Relaxed point defects in Rb2PbBr4 (Pbam)

Each is one defect in a periodic cell, named by the atoms that it adds and removes. Nearby atoms may have rearranged, and its site needn't be the most stable one. Unless it was free, the lattice is the bulk crystal's, which may come from another functional.

Br in place of one Rb atom (Br33Pb8Rb15, charge -1, atomic moments summing to 0.8 μB), relaxed in r2SCAN+rVV10:
56
Lattice="-8.5093 0 9.3584 -8.5093 0 -9.3584 0 -13.3401 0" pbc="T T T"
Br -9.627 -10.664 -7.097
Pb -8.517 -0.015 -7.053
Br -7.424 -2.791 -6.938
Rb -7.82 -9.042 -4.806
Br -10.902 -7.447 -4.84
Br -6.63 -12.683 -4.669
Rb -11.987 -10.943 -4.713
Br -6.128 -5.959 -4.636
Rb -9.302 -4.373 -4.615
Rb -4.996 -2.478 -4.638
Br -10.408 -0.756 -4.635
Br -9.619 -10.608 -2.348
Br -13.813 -9.481 -2.341
Br -5.487 -9.457 -2.347
Pb -4.268 -6.727 -2.292
Br -11.749 -4.064 -2.307
Br -3.105 -3.973 -2.29
Br -7.412 -2.799 -2.312
Pb -8.511 -0.017 -2.323
Pb -13.581 -6.611 -2.164
Br -15.082 -12.754 0.049
Br -6.603 -12.66 0.022
Rb -3.511 -10.954 -0.024
Rb -12.05 -10.934 0.027
Rb -7.851 -9.03 0.031
Br -2.4 -7.536 -0.039
Br -6.158 -5.96 0.01
Rb -0.649 -4.443 0.005
Rb -9.301 -4.349 0.004
Rb -5.007 -2.45 0.013
Br -1.884 -0.797 -0.014
Br -10.397 -0.735 0.026
Br -10.979 -7.419 0.068
Rb -13.421 -2.451 0.144
Br -14.527 -5.781 0.557
Br -13.884 -9.407 2.338
Br -5.416 -9.432 2.33
Pb -4.115 -6.774 2.268
Br -3.07 -3.994 2.284
Br -9.646 -10.625 2.394
Br -7.4 -2.795 2.353
Pb -8.505 -0.043 2.388
Pb -12.63 -6.788 2.464
Br -11.512 -3.99 2.49
Br -6.029 -5.944 4.288
Br -6.577 -12.665 4.686
Rb -12.071 -11.023 4.706
Rb -4.942 -2.447 4.651
Br -10.369 -0.805 4.712
Rb -7.762 -9.131 4.782
Br -10.876 -7.546 4.798
Rb -9.141 -4.422 4.81
Br -9.643 -10.722 7.032
Br -7.992 -6.71 7.123
Br -7.244 -2.787 7.082
Pb -8.468 -0.031 7.072

Br in place of one Pb atom (Br33Pb7Rb16, charge +1, atomic moments summing to 1.5 μB), relaxed in r2SCAN+rVV10:
56
Lattice="-8.5093 0 9.3584 -8.5093 0 -9.3584 0 -13.3401 0" pbc="T T T"
Br -9.529 -10.994 -7.006
Br -7.489 -2.35 -7.042
Br -8.511 -0.003 -7.027
Rb -7.765 -9.13 -4.661
Br -10.83 -7.441 -4.679
Br -6.191 -5.906 -4.679
Rb -9.246 -4.199 -4.676
Rb -12.002 -10.996 -4.607
Rb -5.02 -2.333 -4.635
Br -6.485 -12.612 -4.008
Br -10.547 -0.706 -3.982
Br -13.905 -9.374 -2.381
Br -3.118 -3.963 -2.406
Br -5.4 -9.378 -2.279
Pb -12.765 -6.668 -2.347
Pb -4.253 -6.672 -2.347
Br -11.615 -3.966 -2.301
Br -7.455 -2.661 -2.251
Pb -8.506 -13.331 -2.225
Br -9.558 -10.659 -2.233
Br -14.975 -12.635 -0.7
Br -2.03 -0.726 -0.684
Rb -3.489 -11.006 -0.052
Rb -13.52 -2.344 -0.079
Br -6.645 -12.609 0.023
Rb -12.053 -10.93 0
Rb -16.276 -9.14 -0.006
Br -10.909 -7.423 0.022
Br -2.317 -7.436 -0.007
Br -14.697 -5.897 -0.005
Br -6.102 -5.904 0.023
Rb -0.749 -4.211 -0.024
Rb -4.965 -2.416 -0.013
Br -10.359 -0.737 0.018
Rb -7.751 -8.987 0.085
Rb -9.263 -4.337 0.064
Br -9.658 -10.595 2.344
Br -5.293 -9.465 2.346
Br -13.931 -9.441 2.347
Pb -12.814 -6.66 2.333
Pb -4.204 -6.68 2.335
Br -11.724 -3.876 2.329
Br -3.085 -3.899 2.335
Br -7.359 -2.745 2.336
Pb -8.507 0 2.339
Rb -7.751 -9.002 4.615
Br -10.914 -7.437 4.644
Br -6.11 -5.916 4.645
Rb -9.27 -4.349 4.596
Br -6.656 -12.604 4.66
Rb -12.051 -10.924 4.696
Rb -4.963 -2.411 4.682
Br -10.37 -0.731 4.651
Br -9.558 -10.68 6.93
Br -7.459 -2.68 6.913
Pb -8.51 -0.01 6.903

Br in place of one Pb atom (Br33Pb7Rb16, charge +3), loosely relaxed in r2SCAN+rVV10:
56
Lattice="-8.5093 0 9.3584 -8.5093 0 -9.3584 0 -13.3401 0" pbc="T T T"
Br -8.507 -13.336 -7.02
Br -9.497 -10.975 -7.013
Br -7.518 -2.358 -7.021
Br -10.866 -7.497 -4.668
Br -6.16 -5.872 -4.668
Rb -9.216 -4.298 -4.656
Rb -11.961 -10.943 -4.6
Rb -7.797 -9.06 -4.648
Rb -5.053 -2.418 -4.62
Br -6.603 -12.669 -3.927
Br -10.404 -0.684 -3.919
Br -13.946 -9.372 -2.397
Br -3.067 -3.961 -2.405
Br -5.439 -9.376 -2.273
Pb -12.763 -6.67 -2.345
Pb -4.254 -6.668 -2.345
Br -11.581 -3.97 -2.284
Br -9.488 -10.804 -2.168
Br -7.508 -2.56 -2.175
Pb -8.499 -0.013 -2.185
Br -15.126 -12.658 -0.769
Br -1.9 -0.674 -0.748
Br -6.728 -12.642 -0.095
Rb -3.453 -10.924 -0.062
Rb -13.566 -2.396 -0.08
Br -10.265 -0.732 -0.101
Rb -12.113 -10.869 0.01
Rb -16.312 -9.042 -0.028
Br -10.935 -7.463 0.02
Br -2.348 -7.464 -0.017
Br -6.075 -5.866 0.024
Br -14.661 -5.842 -0.019
Rb -0.709 -4.272 -0.027
Rb -4.902 -2.472 0.009
Rb -7.766 -8.914 0.104
Rb -9.248 -4.421 0.093
Br -9.665 -10.631 2.339
Br -13.986 -9.362 2.339
Pb -4.21 -6.718 2.336
Pb -12.808 -6.618 2.331
Br -3.033 -3.974 2.338
Br -11.678 -3.794 2.324
Br -7.351 -2.714 2.338
Pb -8.509 -0.004 2.331
Br -5.339 -9.544 2.353
Rb -7.771 -8.919 4.585
Br -10.943 -7.472 4.648
Rb -9.253 -4.43 4.57
Rb -12.118 -10.862 4.667
Br -6.083 -5.881 4.653
Rb -4.906 -2.478 4.667
Br -6.751 -12.612 4.769
Br -10.288 -0.702 4.768
Br -9.508 -10.784 6.846
Br -7.53 -2.541 6.839
Pb -8.517 -13.332 6.855

Br in place of one Pb atom (Br33Pb7Rb16, charge -1), relaxed in r2SCAN+rVV10:
56
Lattice="-8.5093 0 9.3584 -8.5093 0 -9.3584 0 -13.3401 0" pbc="T T T"
Br -8.506 -13.335 -7.023
Br -9.542 -10.996 -7.019
Br -7.473 -2.336 -7.02
Rb -7.726 -9.228 -4.674
Br -10.799 -7.372 -4.703
Br -6.218 -5.971 -4.702
Rb -9.291 -4.12 -4.682
Rb -12.001 -11.062 -4.62
Rb -5.012 -2.284 -4.621
Br -6.369 -12.59 -4.062
Br -10.638 -0.761 -4.079
Br -13.855 -9.376 -2.391
Br -3.155 -3.967 -2.39
Br -9.618 -10.536 -2.294
Br -5.352 -9.374 -2.292
Pb -12.764 -6.668 -2.342
Pb -4.252 -6.672 -2.339
Br -11.669 -3.961 -2.295
Br -7.399 -2.819 -2.303
Pb -8.507 -0.008 -2.25
Br -14.89 -12.58 -0.614
Br -2.134 -0.752 -0.62
Rb -3.496 -11.06 -0.06
Rb -13.527 -2.277 -0.063
Rb -11.995 -10.971 -0.021
Rb -16.233 -9.219 -0.005
Rb -7.722 -9.083 0.048
Br -10.87 -7.383 0.019
Br -2.287 -7.367 0.026
Br -14.728 -5.963 0.023
Br -6.148 -5.959 0.019
Rb -9.299 -4.261 0.045
Rb -0.781 -4.106 -0.004
Rb -5.023 -2.372 -0.029
Br -6.572 -12.586 0.143
Br -10.447 -0.76 0.139
Br -9.645 -10.561 2.34
Br -13.874 -9.482 2.339
Br -5.24 -9.422 2.338
Pb -12.801 -6.69 2.339
Pb -4.218 -6.649 2.336
Br -11.778 -3.918 2.338
Br -3.145 -3.858 2.338
Br -7.372 -2.782 2.332
Pb -8.509 -0.002 2.334
Br -6.569 -12.582 4.528
Br -10.447 -0.755 4.528
Rb -7.719 -9.083 4.63
Rb -9.297 -4.259 4.626
Rb -11.993 -10.966 4.703
Br -10.869 -7.383 4.655
Br -6.149 -5.958 4.658
Rb -5.026 -2.372 4.695
Pb -8.51 -13.335 6.919
Br -9.619 -10.523 6.98
Br -7.401 -2.806 6.969

Br in place of one Pb atom (Br33Pb7Rb16, charge +2, atomic moments summing to 0.8 μB), loosely relaxed in r2SCAN+rVV10:
56
Lattice="-8.5093 0 9.3584 -8.5093 0 -9.3584 0 -13.3401 0" pbc="T T T"
Br -9.51 -10.989 -7.005
Br -7.504 -2.36 -7.032
Br -8.509 -0.005 -7.047
Rb -7.799 -9.067 -4.655
Br -10.861 -7.488 -4.677
Br -6.166 -5.875 -4.675
Rb -9.212 -4.279 -4.673
Rb -5.021 -2.373 -4.651
Rb -12.003 -10.964 -4.627
Br -6.638 -12.645 -3.953
Br -10.408 -0.674 -3.924
Br -13.902 -9.359 -2.388
Br -3.122 -3.98 -2.409
Br -5.451 -9.397 -2.278
Pb -12.779 -6.65 -2.348
Pb -4.24 -6.693 -2.349
Br -11.564 -3.953 -2.3
Pb -8.506 -13.334 -2.171
Br -9.517 -10.781 -2.188
Br -7.497 -2.546 -2.204
Br -14.961 -12.639 -0.701
Br -2.046 -0.709 -0.695
Br -6.749 -12.624 -0.108
Rb -3.458 -10.962 -0.069
Rb -13.551 -2.379 -0.095
Br -10.252 -0.725 -0.106
Rb -12.094 -10.891 0.027
Rb -16.278 -9.107 -0.009
Br -10.924 -7.451 0.012
Br -2.33 -7.449 -0.009
Br -14.683 -5.877 -0.007
Br -6.086 -5.872 0.009
Rb -0.742 -4.226 -0.032
Rb -4.923 -2.449 0.013
Rb -7.772 -8.928 0.095
Rb -9.241 -4.4 0.076
Br -9.66 -10.611 2.341
Br -5.326 -9.499 2.315
Pb -4.213 -6.7 2.328
Pb -12.806 -6.64 2.329
Br -11.693 -3.842 2.293
Br -7.357 -2.731 2.33
Br -13.958 -9.401 2.377
Br -3.055 -3.943 2.357
Pb -8.507 0 2.455
Rb -7.752 -8.976 4.604
Br -10.92 -7.443 4.635
Br -6.102 -5.907 4.64
Rb -9.268 -4.369 4.588
Br -10.388 -0.716 4.649
Br -6.635 -12.617 4.657
Rb -12.069 -10.9 4.707
Rb -4.945 -2.445 4.687
Br -9.536 -10.672 6.91
Br -7.479 -2.67 6.89
Pb -8.506 -0.001 6.936

Br in place of one Pb atom (Br33Pb7Rb16, charge -2, atomic moments summing to 0.8 μB), relaxed in r2SCAN+rVV10:
56
Lattice="-8.5093 0 9.3584 -8.5093 0 -9.3584 0 -13.3401 0" pbc="T T T"
Br -8.507 -13.331 -7.019
Br -9.736 -10.435 -7.019
Br -7.287 -2.894 -7.017
Rb -11.966 -11.059 -4.677
Rb -7.688 -9.309 -4.694
Br -10.791 -7.289 -4.654
Br -6.225 -6.048 -4.657
Rb -9.329 -4.036 -4.695
Rb -5.049 -2.291 -4.677
Br -10.705 -0.742 -3.965
Br -6.298 -12.609 -3.949
Br -13.826 -9.393 -2.426
Br -3.185 -3.953 -2.425
Br -9.61 -10.538 -2.291
Br -5.321 -9.387 -2.257
Pb -12.765 -6.668 -2.345
Pb -4.253 -6.67 -2.344
Br -11.702 -3.946 -2.255
Br -7.405 -2.815 -2.298
Pb -8.507 -0.007 -2.239
Br -14.82 -12.601 -0.725
Br -2.205 -0.731 -0.732
Rb -3.458 -11.052 -0.004
Rb -11.981 -10.978 -0.038
Rb -16.198 -9.311 0.015
Rb -7.733 -9.066 0.031
Br -10.874 -7.383 0.031
Br -2.279 -7.291 -0.028
Br -14.738 -6.05 -0.028
Br -6.142 -5.959 0.033
Rb -9.287 -4.274 0.028
Rb -0.817 -4.026 0.015
Rb -5.036 -2.366 -0.045
Rb -13.565 -2.283 -0.002
Br -6.568 -12.581 0.16
Br -10.449 -0.762 0.16
Br -9.641 -10.563 2.34
Br -13.798 -9.484 2.339
Br -5.314 -9.417 2.338
Pb -4.162 -6.693 2.333
Pb -12.855 -6.646 2.335
Br -11.703 -3.924 2.338
Br -3.22 -3.856 2.339
Br -7.376 -2.778 2.333
Pb -8.508 -0.001 2.333
Br -6.568 -12.578 4.509
Br -10.45 -0.76 4.508
Rb -7.732 -9.065 4.648
Br -10.874 -7.383 4.64
Br -6.143 -5.957 4.641
Rb -9.284 -4.275 4.644
Rb -11.979 -10.974 4.72
Rb -5.039 -2.364 4.715
Pb -8.51 -13.337 6.907
Br -9.611 -10.528 6.974
Br -7.408 -2.806 6.969

Rb in place of one Br atom (Br31Pb8Rb17, charge +2), relaxed in r2SCAN+rVV10:
56
Lattice="-8.5093 0 9.3584 -8.5093 0 -9.3584 0 -13.3401 0" pbc="T T T"
Br -7.313 -2.335 -7.299
Br -9.497 -10.877 -7.14
Pb -9.325 -0.392 -6.417
Br -6.967 -12.736 -4.854
Rb -7.7 -9.112 -4.809
Br -10.812 -7.452 -4.767
Br -6.08 -5.995 -4.838
Rb -5.11 -2.521 -4.79
Rb -9.082 -4.431 -4.714
Rb -12.017 -10.78 -4.598
Br -10.898 -0.611 -3.928
Br -2.962 -3.663 -2.465
Br -9.461 -10.483 -2.387
Br -5.306 -9.25 -2.404
Pb -4.244 -6.505 -2.4
Br -11.538 -4.2 -2.431
Br -7.387 -2.725 -2.368
Pb -12.651 -6.856 -2.308
Pb -8.451 -13.281 -2.21
Br -14.027 -9.729 -2.059
Br -6.487 -12.556 0.002
Rb -15.629 -12.375 -0.016
Rb -11.656 -10.81 0.003
Rb -3.533 -10.825 0
Rb -7.626 -8.956 0.004
Rb -16.467 -8.608 -0.005
Br -10.744 -7.42 0
Br -2.451 -7.223 -0.001
Br -14.508 -5.872 0
Br -6.058 -5.832 0
Rb -9.159 -4.304 -0.002
Rb -0.727 -4.16 0.004
Rb -13.185 -2.687 0.003
Rb -4.958 -2.386 -0.002
Br -10.413 -0.691 0
Br -1.891 -0.64 0.006
Br -14.033 -9.726 2.056
Pb -8.453 -13.281 2.214
Pb -12.651 -6.857 2.309
Br -9.466 -10.484 2.397
Br -5.303 -9.258 2.407
Pb -4.244 -6.507 2.399
Br -11.533 -4.202 2.432
Br -7.387 -2.726 2.362
Br -2.971 -3.669 2.467
Br -10.906 -0.612 3.914
Rb -12.032 -10.786 4.597
Rb -9.079 -4.437 4.713
Rb -7.699 -9.118 4.812
Br -10.814 -7.459 4.768
Br -6.082 -6.002 4.841
Rb -5.113 -2.518 4.79
Br -6.975 -12.741 4.864
Pb -9.343 -0.403 6.417
Br -9.505 -10.883 7.136
Br -7.313 -2.334 7.304

Rb in place of one Br atom (Br31Pb8Rb17, charge +1, atomic moments summing to 0.4 μB), loosely relaxed in r2SCAN+rVV10:
56
Lattice="-8.5093 0 9.3584 -8.5093 0 -9.3584 0 -13.3401 0" pbc="T T T"
Br -9.475 -10.642 -7.229
Br -7.334 -2.957 -7.069
Pb -8.582 -0.254 -6.862
Rb -7.713 -9.124 -4.811
Br -6.18 -6.015 -4.797
Rb -11.895 -10.918 -4.696
Br -10.824 -7.422 -4.749
Rb -5.122 -2.508 -4.704
Br -6.695 -12.689 -4.599
Rb -9.231 -4.276 -4.642
Br -10.727 -0.697 -3.954
Br -9.47 -10.483 -2.382
Br -5.349 -9.32 -2.372
Pb -4.344 -6.55 -2.398
Br -3.043 -3.769 -2.437
Pb -8.509 -13.327 -2.272
Pb -12.635 -6.797 -2.317
Br -11.623 -4.11 -2.312
Br -7.38 -2.757 -2.284
Br -13.954 -9.626 -2.152
Rb -15.575 -11.995 -0.314
Br -1.831 -0.672 -0.106
Rb -3.52 -10.895 0.007
Rb -11.656 -10.786 -0.007
Rb -7.659 -9.016 0.039
Rb -16.499 -8.49 -0.049
Br -2.528 -7.241 -0.031
Br -6.15 -5.884 0.028
Br -14.499 -5.834 -0.041
Rb -9.211 -4.265 0.05
Rb -0.799 -4.175 -0.013
Rb -4.952 -2.361 0.019
Br -6.506 -12.575 0.085
Br -10.758 -7.398 0.051
Rb -13.355 -2.569 0.084
Br -10.44 -0.678 0.113
Br -14.029 -9.644 2.018
Pb -8.429 -13.294 2.233
Pb -12.724 -6.791 2.332
Br -9.522 -10.525 2.441
Br -5.331 -9.389 2.418
Pb -4.292 -6.593 2.398
Br -11.587 -4.138 2.441
Br -3.11 -3.856 2.404
Br -7.368 -2.733 2.398
Br -10.843 -0.694 4.058
Rb -12.124 -10.859 4.588
Rb -9.129 -4.434 4.714
Rb -7.706 -9.09 4.775
Br -10.885 -7.468 4.755
Br -6.105 -5.999 4.847
Rb -5.017 -2.43 4.768
Br -6.831 -12.673 4.898
Pb -9.221 -0.337 6.435
Br -9.579 -10.75 7.052
Br -7.364 -2.512 7.158

Rb in place of one Pb atom (Br32Pb7Rb17, charge -1), relaxed in r2SCAN+rVV10:
56
Lattice="-8.5093 0 9.3584 -8.5093 0 -9.3584 0 -13.3401 0" pbc="T T T"
Rb -8.496 -13.333 -7.022
Br -9.771 -10.336 -7.022
Br -7.245 -3.003 -7.022
Rb -12.024 -10.962 -4.677
Rb -7.775 -9.102 -4.679
Rb -9.246 -4.225 -4.68
Rb -4.99 -2.386 -4.674
Br -10.842 -7.327 -4.647
Br -6.17 -5.998 -4.645
Br -6.503 -12.627 -4.355
Br -10.503 -0.721 -4.371
Br -13.895 -9.402 -2.372
Br -3.114 -3.941 -2.369
Br -9.645 -10.563 -2.322
Br -5.394 -9.4 -2.311
Pb -12.761 -6.67 -2.345
Pb -4.257 -6.67 -2.344
Br -11.63 -3.936 -2.311
Br -7.371 -2.782 -2.324
Pb -8.508 -0.003 -2.289
Br -15.018 -12.618 -0.325
Br -1.997 -0.715 -0.316
Rb -12.031 -10.964 -0.025
Rb -3.52 -10.962 -0.007
Rb -16.283 -9.11 -0.005
Rb -7.784 -9.061 0.014
Br -10.878 -7.387 0.021
Br -2.34 -7.339 -0.042
Br -14.682 -6.008 -0.045
Br -6.14 -5.954 0.022
Rb -9.237 -4.281 0.01
Rb -0.734 -4.233 -0.001
Rb -13.502 -2.378 -0.007
Rb -4.982 -2.374 -0.029
Br -6.584 -12.597 0.09
Br -10.437 -0.745 0.087
Br -9.665 -10.581 2.343
Br -13.894 -9.46 2.337
Br -5.396 -9.387 2.339
Pb -12.819 -6.658 2.335
Pb -4.201 -6.681 2.335
Br -11.621 -3.955 2.338
Br -3.128 -3.882 2.339
Br -7.351 -2.764 2.335
Pb -8.509 -0.003 2.336
Br -6.582 -12.595 4.586
Br -10.438 -0.744 4.583
Rb -12.036 -10.961 4.705
Rb -7.781 -9.06 4.668
Br -10.882 -7.388 4.651
Br -6.138 -5.956 4.656
Rb -9.234 -4.284 4.663
Rb -4.985 -2.376 4.702
Br -9.649 -10.56 7.002
Br -7.372 -2.78 6.997
Pb -8.512 0 6.964

Pb in place of one Br atom (Br31Pb9Rb16, charge +1), relaxed in r2SCAN+rVV10:
56
Lattice="-8.5093 0 9.3584 -8.5093 0 -9.3584 0 -13.3401 0" pbc="T T T"
Br -7.312 -2.11 -7.466
Br -9.865 -10.233 -6.833
Pb -8.764 -12.921 -6.558
Rb -9.14 -4.125 -4.863
Rb -5.068 -2.416 -4.882
Br -6.126 -5.845 -4.842
Br -6.612 -12.465 -4.612
Rb -7.743 -8.915 -4.57
Br -10.86 -7.355 -4.558
Rb -12.159 -10.964 -4.442
Br -10.622 -0.721 -4.271
Br -11.528 -4.112 -2.491
Br -2.95 -3.693 -2.478
Pb -4.257 -6.483 -2.36
Br -7.324 -2.725 -2.425
Pb -8.463 -13.285 -2.264
Br -9.586 -10.534 -2.29
Br -5.306 -9.239 -2.305
Pb -12.738 -6.764 -2.308
Br -14.012 -9.591 -2.007
Pb -16.299 -12.831 -0.236
Rb -13.275 -2.576 -0.174
Br -6.485 -12.594 -0.064
Br -2.393 -7.319 -0.146
Rb -9.166 -4.312 -0.103
Br -10.417 -0.682 -0.074
Br -10.821 -7.418 -0.039
Rb -0.682 -4.263 -0.007
Rb -4.975 -2.421 -0.048
Rb -3.55 -10.844 0.056
Rb -7.691 -9.014 0.059
Br -14.576 -5.879 0.142
Br -6.091 -5.914 0.092
Rb -11.838 -10.856 0.155
Rb -16.397 -8.769 0.204
Br -1.879 -0.622 0.178
Pb -8.516 -13.3 2.213
Pb -12.699 -6.783 2.348
Br -11.576 -4.071 2.269
Br -3.076 -3.966 2.265
Br -7.42 -2.732 2.297
Br -13.971 -9.544 2.365
Pb -4.209 -6.748 2.386
Br -9.518 -10.477 2.454
Br -5.421 -9.47 2.491
Br -10.822 -0.591 3.904
Rb -9.17 -4.532 4.527
Br -6.092 -6.086 4.632
Rb -4.965 -2.518 4.572
Br -6.771 -12.828 4.802
Rb -11.95 -10.863 4.788
Br -10.863 -7.49 4.841
Rb -7.757 -9.161 4.917
Pb -8.778 -0.76 6.496
Br -7.224 -3.145 6.908
Br -9.375 -10.965 7.361

Pb in place of one Br atom (Br31Pb9Rb16, charge +3), loosely relaxed in r2SCAN+rVV10:
56
Lattice="-8.5093 0 9.3584 -8.5093 0 -9.3584 0 -13.3401 0" pbc="T T T"
Br -9.475 -10.451 -7.365
Br -7.29 -2.602 -6.964
Pb -8.52 -0.124 -6.43
Br -6.146 -6.001 -4.895
Rb -7.768 -9.042 -4.727
Br -10.916 -7.51 -4.723
Rb -9.191 -4.458 -4.721
Rb -12.069 -10.879 -4.605
Rb -4.949 -2.545 -4.605
Br -6.506 -12.71 -4.454
Br -10.468 -0.807 -4.545
Br -9.547 -10.652 -2.437
Br -5.389 -9.388 -2.396
Pb -4.37 -6.604 -2.37
Br -11.63 -4.168 -2.409
Br -7.417 -2.844 -2.368
Pb -12.682 -6.778 -2.342
Br -3.004 -3.907 -2.315
Pb -8.462 -0.087 -2.185
Br -14.278 -9.872 -1.949
Br -6.558 -12.699 -0.003
Pb -16.144 -11.484 0.004
Rb -3.635 -10.943 -0.007
Rb -11.729 -10.85 -0.001
Rb -7.742 -9.097 -0.003
Rb -16.517 -7.982 -0.002
Br -10.82 -7.479 -0.011
Br -2.651 -7.304 -0.008
Br -6.207 -5.966 0.002
Br -14.368 -5.62 0.001
Rb -9.246 -4.388 -0.011
Rb -0.659 -4.033 -0.001
Rb -13.344 -2.471 -0.006
Rb -5.019 -2.533 -0.003
Br -10.466 -0.751 0.004
Br -1.289 -0.48 0.004
Br -14.281 -9.886 1.95
Pb -8.461 -0.077 2.181
Pb -12.677 -6.782 2.334
Br -3.012 -3.915 2.311
Br -9.547 -10.642 2.435
Br -5.387 -9.403 2.386
Pb -4.368 -6.615 2.363
Br -11.623 -4.173 2.395
Br -7.428 -2.836 2.352
Br -6.512 -12.711 4.469
Br -10.482 -0.779 4.525
Rb -12.073 -10.872 4.601
Rb -4.961 -2.545 4.595
Rb -7.76 -9.045 4.721
Br -10.913 -7.51 4.727
Rb -9.188 -4.461 4.711
Br -6.146 -6.005 4.875
Pb -8.542 -0.143 6.429
Br -7.299 -2.61 6.955
Br -9.467 -10.462 7.355

Pb in place of one Br atom (Br31Pb9Rb16, charge -1), loosely relaxed in r2SCAN+rVV10:
56
Lattice="-8.5093 0 9.3584 -8.5093 0 -9.3584 0 -13.3401 0" pbc="T T T"
Br -7.251 -2.273 -7.521
Pb -8.834 -12.976 -7.014
Br -9.862 -10.199 -7.032
Rb -9.117 -3.974 -4.951
Br -6.198 -5.907 -4.891
Rb -5.058 -2.309 -4.938
Br -6.745 -12.552 -4.659
Rb -7.752 -9.048 -4.732
Br -10.845 -7.363 -4.688
Rb -12.068 -11.07 -4.616
Br -10.696 -0.797 -3.975
Br -11.443 -4.24 -2.525
Br -3.219 -3.811 -2.452
Br -9.606 -10.525 -2.376
Br -5.379 -9.346 -2.405
Pb -4.312 -6.566 -2.422
Br -7.308 -2.762 -2.444
Pb -8.466 -13.311 -2.293
Pb -12.719 -6.849 -2.346
Br -13.926 -9.638 -2.133
Rb -13.157 -2.587 -0.276
Br -2.433 -7.232 -0.128
Rb -9.16 -4.293 -0.055
Br -6.532 -12.573 0.049
Rb -11.806 -11.073 0.045
Rb -3.576 -10.913 -0.045
Rb -7.719 -9.121 0.013
Rb -16.411 -8.872 0.002
Br -10.802 -7.454 -0.03
Br -6.161 -5.983 0.027
Br -14.594 -5.937 0.022
Rb -0.84 -4.13 -0.044
Rb -5.072 -2.39 -0.019
Br -10.222 -0.823 0.09
Br -2.174 -0.718 0.053
Pb -14.985 -12.884 0.426
Br -13.931 -9.54 2.215
Pb -12.718 -6.793 2.292
Br -11.6 -4.079 2.276
Br -3.189 -3.912 2.339
Br -9.584 -10.539 2.422
Br -5.394 -9.433 2.41
Pb -4.259 -6.699 2.379
Br -7.353 -2.8 2.358
Pb -8.448 -0.001 2.468
Br -10.561 -0.783 4.272
Rb -12.04 -11.049 4.683
Br -10.862 -7.385 4.747
Br -6.152 -6.043 4.704
Rb -9.26 -4.216 4.686
Rb -5.029 -2.461 4.734
Br -6.617 -12.678 4.819
Rb -7.742 -9.156 4.808
Br -9.645 -10.603 7.095
Br -7.305 -2.914 7.06
Pb -8.455 -0.078 7.338

Pb in place of one Br atom (Br31Pb9Rb16, charge -3), relaxed in r2SCAN+rVV10:
56
Lattice="-8.5093 0 9.3584 -8.5093 0 -9.3584 0 -13.3401 0" pbc="T T T"
Pb -8.332 -0.019 -7.468
Br -9.846 -10.389 -6.972
Br -7.26 -3.189 -7.013
Rb -7.749 -9.151 -4.792
Rb -5.035 -2.286 -4.794
Rb -9.307 -4.153 -4.694
Br -6.625 -12.592 -4.58
Rb -12.061 -11.081 -4.642
Br -10.829 -7.296 -4.648
Br -6.186 -6.029 -4.557
Br -10.559 -0.759 -4.269
Pb -8.507 -13.317 -2.375
Br -9.589 -10.496 -2.399
Br -5.426 -9.452 -2.365
Pb -4.186 -6.757 -2.376
Br -3.265 -3.941 -2.414
Br -7.368 -2.769 -2.39
Br -13.808 -9.374 -2.329
Pb -12.83 -6.633 -2.349
Br -11.595 -3.941 -2.306
Br -14.744 -6.068 -0.065
Br -6.563 -12.6 0.012
Pb -14.802 -12.542 0.021
Rb -3.532 -10.994 0.006
Rb -11.809 -10.832 -0.002
Rb -16.357 -9.169 0.01
Rb -7.757 -9.08 0.005
Br -10.873 -7.32 0.018
Br -2.309 -7.231 0.046
Br -6.134 -6.001 -0.018
Rb -9.207 -4.234 -0.006
Rb -0.878 -4.038 0.001
Rb -13.532 -2.502 -0.016
Rb -5.113 -2.452 -0.005
Br -2.309 -0.78 -0.009
Br -10.346 -0.746 -0.001
Br -13.795 -9.338 2.314
Pb -12.872 -6.575 2.336
Br -11.581 -3.905 2.302
Br -9.585 -10.525 2.398
Br -5.405 -9.424 2.363
Pb -4.208 -6.709 2.375
Br -3.265 -3.9 2.419
Br -7.361 -2.795 2.388
Pb -8.513 -0.002 2.389
Br -10.541 -0.764 4.317
Br -6.621 -12.588 4.575
Rb -12.063 -11.08 4.636
Br -10.868 -7.314 4.565
Br -6.201 -6.036 4.624
Rb -9.304 -4.193 4.689
Rb -7.752 -9.158 4.779
Rb -5.046 -2.287 4.805
Br -9.872 -10.304 6.985
Br -7.323 -3.094 6.999
Pb -8.339 -13.297 7.487

Pb in place of one Br atom (Br31Pb9Rb16, charge +2, atomic moments summing to 0.4 μB), loosely relaxed in r2SCAN+rVV10:
56
Lattice="-8.5093 0 9.3584 -8.5093 0 -9.3584 0 -13.3401 0" pbc="T T T"
Rb -8.405 -7.248 -7.431
Br -9.582 -10.534 -7.134
Br -7.354 -2.766 -7.116
Pb -8.473 -0.065 -6.968
Br -6.273 -6.155 -4.914
Br -10.33 -0.745 -4.861
Br -10.753 -7.481 -4.831
Rb -11.994 -10.96 -4.722
Rb -9.183 -4.261 -4.664
Rb -4.966 -2.443 -4.747
Br -6.594 -12.709 -4.629
Rb -7.712 -9.353 -4.528
Br -3.145 -3.966 -2.451
Pb -12.688 -6.826 -2.387
Pb -4.35 -6.68 -2.397
Br -11.605 -4.154 -2.405
Br -9.671 -10.719 -2.312
Br -5.331 -9.481 -2.286
Br -7.296 -2.833 -2.342
Pb -8.482 -0.126 -2.272
Br -13.984 -9.73 -2.217
Pb -16.08 -10.437 -0.178
Br -2.475 -7.384 -0.165
Br -14.553 -5.977 -0.151
Rb -0.729 -4.115 -0.224
Br -6.641 -12.701 -0.022
Rb -3.57 -11.052 0.024
Rb -7.761 -9.142 0.016
Br -10.827 -7.515 -0.029
Br -6.176 -6.002 -0.026
Rb -9.208 -4.371 -0.018
Rb -13.387 -2.641 -0.041
Rb -4.903 -2.446 -0.004
Br -10.425 -0.853 -0.008
Br -1.74 -0.694 -0.037
Rb -11.87 -11.03 0.083
Br -14.137 -9.628 2.136
Br -5.38 -9.454 2.345
Pb -12.675 -6.804 2.273
Pb -4.302 -6.702 2.263
Br -2.949 -4.039 2.263
Br -7.336 -2.847 2.324
Pb -8.47 -0.102 2.318
Br -9.579 -10.665 2.421
Br -11.598 -4.136 2.372
Br -6.558 -12.672 4.567
Rb -12.057 -10.964 4.649
Rb -4.876 -2.489 4.571
Rb -7.759 -9.03 4.698
Br -10.947 -7.507 4.655
Br -6.058 -6.006 4.724
Rb -9.158 -4.415 4.694
Br -10.357 -0.751 4.765
Pb -8.455 -13.336 6.846
Br -7.249 -2.646 6.928
Br -9.671 -10.53 7.046
